Relaxed point defects in ScGe3 (Cmcm)

Each is one defect in a periodic cell, named by the atoms that it adds and removes. Nearby atoms may have rearranged, and its site needn't be the most stable one. Unless it was free, the lattice is the bulk crystal's, which may come from another functional.

As in place of one Sc atom (AsGe54Sc17), relaxed in r2SCAN:
72
Lattice="0 0 11.494 -5.8171 -9.9443 0 0 -19.8885 0" pbc="T T T"
Ge -3.662 -26.01 0.958
Ge -3.91 -23.574 0.958
Ge -1.933 -20.717 0.958
Sc -3.892 -18.298 0.958
As 0 -17.398 0.958
Ge -2.155 -16.066 0.958
Ge -1.907 -13.63 0.958
Ge -3.884 -10.772 0.958
Ge 0 -10.768 0.958
Sc -1.925 -8.354 0.958
Ge 0 -6.259 0.958
Ge 0 -3.766 0.958
Sc -3.876 -21.517 2.88
Ge -1.879 -19.114 2.863
Ge -3.895 -16.172 2.903
Ge -3.89 -13.673 2.881
Ge 0 -13.603 2.856
Sc -1.941 -11.573 2.88
Ge -3.938 -9.17 2.863
Ge 0 -9.142 2.883
Ge -1.922 -6.228 2.903
Ge -1.927 -3.729 2.881
Sc 0 -1.632 2.878
Ge 0 -16.042 3.087
Ge -3.852 -26.147 4.808
Ge -3.86 -23.65 4.796
Ge -1.953 -20.739 4.789
Sc -3.874 -18.297 4.788
Sc 0 -18.304 4.831
Ge -1.965 -16.203 4.808
Ge -1.957 -13.706 4.796
Ge -3.864 -10.794 4.789
Ge 0 -10.793 4.797
Sc -1.943 -8.353 4.788
Ge 0 -6.251 4.829
Ge 0 -3.762 4.781
Sc -3.886 -21.544 6.705
Ge -1.955 -19.103 6.705
Ge -3.93 -16.169 6.705
Ge 0 -16.165 6.705
Ge -3.876 -13.681 6.705
Ge 0 -13.68 6.705
Sc -1.931 -11.6 6.705
Ge -3.862 -9.159 6.705
Ge 0 -9.142 6.705
Ge -1.887 -6.225 6.705
Ge -1.941 -3.737 6.705
Sc 0 -1.646 6.705
Ge -3.852 -26.147 8.602
Ge -3.86 -23.65 8.614
Ge -1.953 -20.739 8.621
Sc -3.874 -18.297 8.622
Sc 0 -18.304 8.579
Ge -1.965 -16.203 8.602
Ge -1.957 -13.706 8.614
Ge -3.864 -10.794 8.621
Ge 0 -10.793 8.613
Sc -1.943 -8.353 8.622
Ge 0 -6.251 8.581
Ge 0 -3.762 8.628
Ge 0 -16.042 10.322
Sc -3.876 -21.517 10.529
Ge -1.879 -19.114 10.547
Ge -3.895 -16.172 10.507
Ge -3.89 -13.673 10.528
Sc -1.941 -11.573 10.529
Ge -3.938 -9.17 10.547
Ge 0 -9.142 10.526
Ge -1.922 -6.228 10.507
Ge -1.927 -3.729 10.528
Sc 0 -1.632 10.532
Ge 0 -13.603 10.554

As in place of one Ge atom (AsGe53Sc18), relaxed in r2SCAN:
72
Lattice="0 0 11.494 -5.8171 -9.9443 0 0 -19.8885 0" pbc="T T T"
Sc -5.814 -28.212 0.959
Ge -3.88 -26.12 0.959
Ge -3.865 -23.639 0.959
As -5.814 -20.681 0.959
Ge -1.933 -20.718 0.959
Sc -3.883 -18.253 0.959
Ge -5.813 -16.168 0.96
Ge -1.929 -16.176 0.959
Ge -5.815 -13.678 0.959
Ge -1.947 -13.694 0.959
Ge -3.877 -10.774 0.959
Sc -1.927 -8.309 0.959
Ge -5.814 -26.094 2.874
Ge -5.814 -23.609 2.88
Sc -3.887 -21.517 2.862
Ge -1.935 -19.07 2.873
Ge -5.814 -18.982 2.896
Ge -3.869 -16.141 2.877
Ge -3.874 -13.655 2.879
Sc -5.814 -11.569 2.877
Sc -1.923 -11.572 2.863
Ge -3.875 -9.125 2.873
Ge -1.941 -6.197 2.877
Ge -1.936 -3.711 2.879
Sc -5.814 -28.206 4.79
Ge -3.877 -26.117 4.791
Ge -3.874 -23.628 4.791
Ge -5.813 -20.704 4.778
Ge -1.936 -20.719 4.787
Sc -3.857 -18.263 4.798
Ge -5.813 -16.186 4.791
Ge -1.932 -16.172 4.791
Ge -5.814 -13.693 4.787
Ge -1.938 -13.684 4.79
Ge -3.873 -10.775 4.787
Sc -1.953 -8.32 4.798
Ge -5.813 -26.085 6.706
Ge -5.814 -23.595 6.706
Sc -3.875 -21.511 6.706
Ge -5.813 -19.065 6.706
Ge -1.928 -19.074 6.706
Ge -3.876 -16.147 6.706
Ge -3.873 -13.66 6.706
Sc -5.813 -11.577 6.706
Sc -1.935 -11.566 6.706
Ge -3.882 -9.13 6.706
Ge -1.934 -6.203 6.706
Ge -1.937 -3.715 6.706
Sc -5.814 -28.207 8.622
Ge -3.876 -26.117 8.622
Ge -3.874 -23.628 8.621
Ge -5.813 -20.703 8.634
Ge -1.936 -20.719 8.625
Sc -3.857 -18.264 8.614
Ge -5.813 -16.187 8.621
Ge -1.932 -16.173 8.621
Ge -5.814 -13.693 8.626
Ge -1.938 -13.684 8.622
Ge -3.873 -10.775 8.625
Sc -1.953 -8.32 8.614
Ge -5.814 -26.094 10.539
Ge -5.814 -23.609 10.531
Sc -3.887 -21.517 10.55
Ge -1.935 -19.07 10.539
Ge -5.814 -18.981 10.516
Ge -3.869 -16.142 10.535
Ge -3.874 -13.655 10.533
Sc -5.813 -11.569 10.536
Sc -1.923 -11.572 10.549
Ge -3.875 -9.125 10.539
Ge -1.941 -6.198 10.535
Ge -1.936 -3.711 10.533
